Relaxed crystal structures

CoGa4 (R-3m), relaxed in r2SCAN:
{"group": "R-3m", "cell": {"a": 3.916, "c": 18.695}, "sites": [["Co", "3a", 0, 0, 0], ["Ga", "6c", 0, 0, 0.1285], ["Ga", "6c", 0, 0, 0.3743]]}

TiCo3Ga2 (P-3m1), relaxed in r2SCAN:
{"group": "P-3m1", "cell": {"a": 4.092, "c": 10.01}, "sites": [["Ti", "2d", "1/3", "2/3", 0.1683], ["Co", "2c", 0, 0, 0.2526], ["Co", "2d", "1/3", "2/3", 0.4182], ["Co", "2d", "1/3", "2/3", 0.9165], ["Ga", "1a", 0, 0, 0], ["Ga", "1b", 0, 0, 0.5], ["Ga", "2d", "1/3", "2/3", 0.6689]]}
